Relaxed surfaces of Cs2NaNi3RhTe6 (R-3m)

Miller indices refer to the conventional cell with roughly a = 7.7 Å, c = 21.5 Å. A slab's termination, or an adsorbate's site, needn't be the most stable one. Unless it was free, the lattice is the bulk crystal's, which may come from another functional.

A (0001) slab (8 Cs, 4 Na, 12 Ni, 4 Rh and 24 Te atoms), relaxed in r2SCAN+rVV10:
52
Lattice="7.8072 0 0 0 13.5225 0 0 0 30.47" pbc="T T F"
Na 0 13.52 8.414
Cs 0 4.655 9.242
Cs 3.904 11.116 9.278
Te 1.891 1.098 10.438
Te 5.916 1.098 10.438
Te 0 11.329 10.445
Te 3.904 4.629 10.48
Te 2.052 7.822 10.492
Te 5.755 7.822 10.492
Ni 0 2.237 11.668
Rh 3.904 2.272 11.705
Ni 1.971 5.638 11.737
Ni 5.837 5.638 11.737
Rh 0 8.992 11.728
Ni 3.904 8.99 11.746
Ni 1.937 12.406 11.672
Ni 5.87 12.406 11.672
Te 1.847 3.421 12.925
Te 5.96 3.421 12.925
Te 0 6.652 12.943
Te 2.043 10.212 12.94
Te 5.765 10.212 12.94
Te 3.904 13.4 12.916
Cs 0 0 14.392
Cs 3.904 6.76 14.407
Na 0 4.509 15.242
Na 3.904 11.268 15.228
Cs 3.904 2.253 16.078
Cs 0 9.017 16.063
Te 1.861 5.564 17.53
Te 5.946 5.564 17.53
Te 3.904 9.124 17.527
Te 2.056 12.356 17.545
Te 5.751 12.356 17.545
Te 0 2.376 17.554
Ni 0 6.786 18.724
Rh 3.904 6.784 18.742
Ni 1.933 10.138 18.733
Ni 5.874 10.138 18.733
Ni 3.904 0.017 18.802
Ni 1.967 3.37 18.798
Ni 5.84 3.37 18.798
Rh 0 13.504 18.765
Te 2.013 1.156 20.032
Te 5.794 1.156 20.032
Te 3.904 4.447 20.025
Te 1.851 7.955 19.978
Te 5.956 7.955 19.978
Te 0 11.147 19.99
Cs 0 4.661 21.192
Cs 3.904 11.122 21.228
Na 3.904 2.256 22.056

A (0001) slab (4 Cs, 2 Na, 6 Ni, 2 Rh and 12 Te atoms), relaxed in r2SCAN+rVV10 with the first 6 atoms held:
26
Lattice="7.8072 0 0 -3.9036 6.7612 0 0 0 29.63" pbc="T T F"
Te -1.855 3.436 12.938
Te 1.855 3.436 12.938
Te 0 6.65 12.938
Cs 0 0 14.395
Na 0 4.507 15.235
Cs 3.904 2.254 16.075
Na 0 0 8.425
Cs 0 4.507 9.339
Te 1.884 1.088 10.461
Te 5.923 1.088 10.461
Te 3.904 4.586 10.461
Ni 0 2.239 11.696
Rh 3.904 2.254 11.703
Ni -1.964 5.642 11.696
Ni 1.964 5.642 11.696
Te 0 2.368 17.499
Te -1.853 5.577 17.499
Te 1.853 5.577 17.499
Rh 0 0 18.684
Ni 3.904 0.02 18.697
Ni 1.969 3.37 18.697
Ni 5.838 3.37 18.697
Te 2.051 1.184 19.927
Te 5.756 1.184 19.927
Te 3.904 4.393 19.927
Cs 0 4.507 21.251
